Relaxed structures: F-43m YNiBi(110) on Fm-3m MgSe(100)

3 cells of YNiBi(110) on 6 of MgSe(100), with [1-1-2] along [011]; the film is strained by +3.9% and −2.1% in the plane and −0.7% along its normal. The learned potential PET-MAD placed the film on the substrate, for up to three pairs of terminations. DFT then relaxed up to 6 Å on each side of the interface, with the rest of the substrate held and the rest of the film rigid, and the same atoms of each slab alone.

The interface (30 Bi, 42 Mg, 30 Ni, 42 Se and 30 Y atoms), relaxed in r2SCAN+rVV10:
174
Lattice="7.7089 0 0 0 11.5633 0 0 0 53.76" pbc="T T F"
Se 1.933 1.92 7.009
Se 5.788 1.92 7.009
Se 1.933 5.774 7.009
Se 5.788 5.774 7.009
Se 1.933 9.629 7.009
Se 5.788 9.629 7.009
Mg 0.005 3.851 7.222
Mg 3.86 3.851 7.222
Mg 0.005 7.705 7.222
Mg 3.86 7.705 7.222
Mg 0.005 11.559 7.222
Mg 3.86 11.559 7.222
Mg 1.928 1.928 9.746
Mg 5.783 1.928 9.746
Mg 1.928 5.783 9.746
Mg 5.783 5.783 9.746
Mg 1.928 9.637 9.746
Mg 5.783 9.637 9.746
Se 3.853 3.852 9.852
Se 7.707 3.852 9.852
Se 3.853 7.706 9.852
Se 7.707 7.706 9.852
Se 3.853 11.561 9.852
Se 7.707 11.561 9.852
Mg 0 0 12.54
Mg 3.854 0 12.54
Se 1.927 1.927 12.54
Se 5.782 1.927 12.54
Mg 0 3.854 12.54
Mg 3.854 3.854 12.54
Se 1.927 5.782 12.54
Se 5.782 5.782 12.54
Mg 0 7.709 12.54
Mg 3.854 7.709 12.54
Se 1.927 9.636 12.54
Se 5.782 9.636 12.54
Se 0 0 15.266
Se 3.854 0 15.266
Mg 1.927 1.927 15.266
Mg 5.782 1.927 15.266
Se 0 3.854 15.266
Se 3.854 3.854 15.266
Mg 1.927 5.782 15.266
Mg 5.782 5.782 15.266
Se 0 7.709 15.266
Se 3.854 7.709 15.266
Mg 1.927 9.636 15.266
Mg 5.782 9.636 15.266
Mg 0 0 17.991
Mg 3.854 0 17.991
Se 1.927 1.927 17.991
Se 5.782 1.927 17.991
Mg 0 3.854 17.991
Mg 3.854 3.854 17.991
Se 1.927 5.782 17.991
Se 5.782 5.782 17.991
Mg 0 7.709 17.991
Mg 3.854 7.709 17.991
Se 1.927 9.636 17.991
Se 5.782 9.636 17.991
Mg 1.929 1.944 20.694
Mg 5.785 1.913 20.722
Se 3.878 3.878 20.714
Se 7.7 3.859 20.672
Mg 1.912 5.788 20.726
Mg 5.809 5.75 20.732
Se 3.867 7.693 20.738
Mg 1.929 9.603 20.711
Se 0.02 11.527 20.748
Se 3.82 11.546 20.715
Se 7.699 7.741 20.786
Mg 5.767 9.679 20.765
Se 1.908 1.977 23.288
Mg 3.765 0.131 23.419
Mg 0.023 3.846 23.355
Se 1.881 5.828 23.446
Mg 4.01 7.616 23.396
Mg 0.06 0.011 23.518
Se 5.788 1.928 23.458
Mg 3.789 3.868 23.483
Se 5.71 9.794 23.473
Se 5.841 5.676 23.563
Mg 7.594 7.82 23.561
Se 2.062 9.426 23.82
Ni 6.311 4.896 26.205
Y 1.185 5.878 26.233
Ni 1.126 8.758 26.189
Y 6.229 2.019 26.284
Y 3.765 9.744 26.255
Bi 1.072 0.061 26.359
Bi 3.704 3.855 26.414
Bi 6.229 7.712 26.391
Ni 3.662 1.003 26.475
Bi 7.551 3.935 28.49
Bi 2.417 7.794 28.479
Y 7.572 9.709 28.543
Bi 5.008 0.046 28.562
Ni 7.51 1.067 28.574
Y 2.391 2.006 28.576
Ni 2.358 4.927 28.565
Y 4.981 5.858 28.558
Ni 4.956 8.776 28.584
Bi 1.088 0.086 30.811
Ni 3.679 1.019 30.816
Y 6.237 2.045 30.798
Bi 3.659 3.948 30.808
Ni 6.258 4.875 30.786
Y 1.1 5.896 30.782
Bi 6.234 7.8 30.809
Ni 1.117 8.726 30.793
Y 3.664 9.735 30.802
Bi 4.965 0.077 33.05
Bi 7.535 3.931 33.05
Bi 2.395 7.786 33.05
Ni 7.535 1.032 33.052
Y 2.401 2.029 33.052
Ni 2.396 4.886 33.052
Y 4.971 5.884 33.052
Ni 4.966 8.741 33.052
Y 7.54 9.738 33.052
Bi 1.111 0.077 35.307
Ni 3.681 1.032 35.31
Y 6.255 2.029 35.31
Bi 3.68 3.931 35.307
Ni 6.251 4.886 35.31
Y 1.116 5.884 35.31
Bi 6.25 7.786 35.307
Ni 1.111 8.741 35.31
Y 3.686 9.738 35.31
Bi 4.965 0.077 37.565
Ni 7.535 1.032 37.567
Y 2.401 2.029 37.567
Bi 7.535 3.931 37.565
Ni 2.396 4.886 37.567
Y 4.971 5.884 37.567
Bi 2.395 7.786 37.565
Ni 4.966 8.741 37.567
Y 7.54 9.738 37.567
Bi 1.111 0.077 39.822
Ni 3.681 1.032 39.824
Y 6.255 2.029 39.824
Bi 3.68 3.931 39.822
Ni 6.251 4.886 39.824
Y 1.116 5.884 39.824
Bi 6.25 7.786 39.822
Ni 1.111 8.741 39.824
Y 3.686 9.738 39.824
Bi 4.965 0.077 42.08
Ni 7.535 1.032 42.082
Y 2.401 2.029 42.082
Bi 7.535 3.931 42.08
Ni 2.396 4.886 42.082
Y 4.971 5.884 42.082
Bi 2.395 7.786 42.08
Ni 4.966 8.741 42.082
Y 7.54 9.738 42.082
Bi 1.119 0.071 44.341
Bi 3.688 3.926 44.341
Bi 6.258 7.78 44.341
Ni 3.681 1.02 44.368
Y 6.255 2.029 44.365
Ni 6.251 4.875 44.368
Y 1.115 5.883 44.365
Ni 1.111 8.729 44.368
Y 3.685 9.738 44.365
Ni 7.464 1.086 46.417
Ni 2.325 4.94 46.417
Ni 4.894 8.795 46.417
Y 2.385 2.037 46.554
Y 4.954 5.891 46.554
Y 7.524 9.746 46.554
Bi 4.964 0.045 46.733
Bi 7.533 3.899 46.733
Bi 2.394 7.753 46.733

The strained slab of F-43m YNiBi(110) alone (30 Bi, 30 Ni and 30 Y atoms), relaxed in r2SCAN+rVV10:
90
Lattice="7.7089 0 0 0 11.5633 0 0 0 33.6" pbc="T T F"
Bi 1.039 0.085 6.495
Bi 3.609 3.939 6.495
Bi 6.178 7.794 6.495
Y 6.186 2.057 6.733
Y 1.047 5.911 6.732
Y 3.616 9.765 6.733
Ni 3.602 1.064 6.854
Ni 6.172 4.919 6.854
Ni 1.032 8.773 6.854
Bi 4.958 0.079 8.914
Ni 7.477 1.095 8.895
Y 2.39 2.047 8.877
Bi 7.528 3.933 8.914
Ni 2.338 4.949 8.896
Y 4.959 5.901 8.877
Bi 2.389 7.788 8.914
Ni 4.907 8.804 8.896
Y 7.529 9.756 8.877
Bi 1.08 0.105 11.149
Bi 3.65 3.96 11.149
Bi 6.219 7.814 11.149
Ni 3.663 1.042 11.167
Y 6.223 2.047 11.164
Ni 6.233 4.896 11.167
Y 1.083 5.901 11.164
Ni 1.093 8.751 11.167
Y 3.653 9.756 11.164
Bi 4.946 0.094 13.409
Ni 7.517 1.049 13.411
Y 2.382 2.047 13.411
Bi 7.516 3.949 13.409
Ni 2.377 4.904 13.411
Y 4.952 5.901 13.411
Bi 2.377 7.803 13.409
Ni 4.947 8.758 13.411
Y 7.521 9.756 13.411
Bi 1.092 0.094 15.666
Ni 3.662 1.049 15.668
Y 6.237 2.047 15.668
Bi 3.662 3.949 15.666
Ni 6.232 4.904 15.668
Y 1.097 5.901 15.668
Bi 6.231 7.803 15.666
Ni 1.093 8.758 15.668
Y 3.667 9.756 15.668
Bi 4.946 0.094 17.924
Ni 7.517 1.049 17.926
Y 2.382 2.047 17.926
Bi 7.516 3.949 17.924
Ni 2.377 4.904 17.926
Y 4.952 5.901 17.926
Bi 2.377 7.803 17.924
Ni 4.947 8.758 17.926
Y 7.521 9.756 17.926
Bi 1.092 0.094 20.181
Ni 3.662 1.049 20.183
Y 6.237 2.047 20.183
Bi 3.662 3.949 20.181
Ni 6.232 4.904 20.183
Y 1.097 5.901 20.183
Bi 6.231 7.803 20.181
Ni 1.093 8.758 20.183
Y 3.667 9.756 20.183
Bi 4.946 0.094 22.438
Ni 7.517 1.049 22.441
Y 2.382 2.047 22.44
Bi 7.516 3.949 22.438
Ni 2.377 4.904 22.441
Y 4.952 5.901 22.44
Bi 2.377 7.803 22.438
Ni 4.947 8.758 22.441
Y 7.521 9.756 22.44
Bi 1.1 0.089 24.7
Ni 3.662 1.038 24.727
Y 6.236 2.046 24.724
Bi 3.67 3.943 24.7
Ni 6.232 4.893 24.727
Y 1.097 5.901 24.724
Bi 6.239 7.798 24.7
Ni 1.093 8.747 24.727
Y 3.666 9.755 24.724
Ni 7.445 1.103 26.776
Ni 2.306 4.958 26.776
Ni 4.876 8.812 26.776
Y 2.366 2.054 26.913
Y 4.936 5.909 26.913
Y 7.505 9.763 26.913
Bi 4.945 0.062 27.092
Bi 7.514 3.917 27.092
Bi 2.375 7.771 27.092
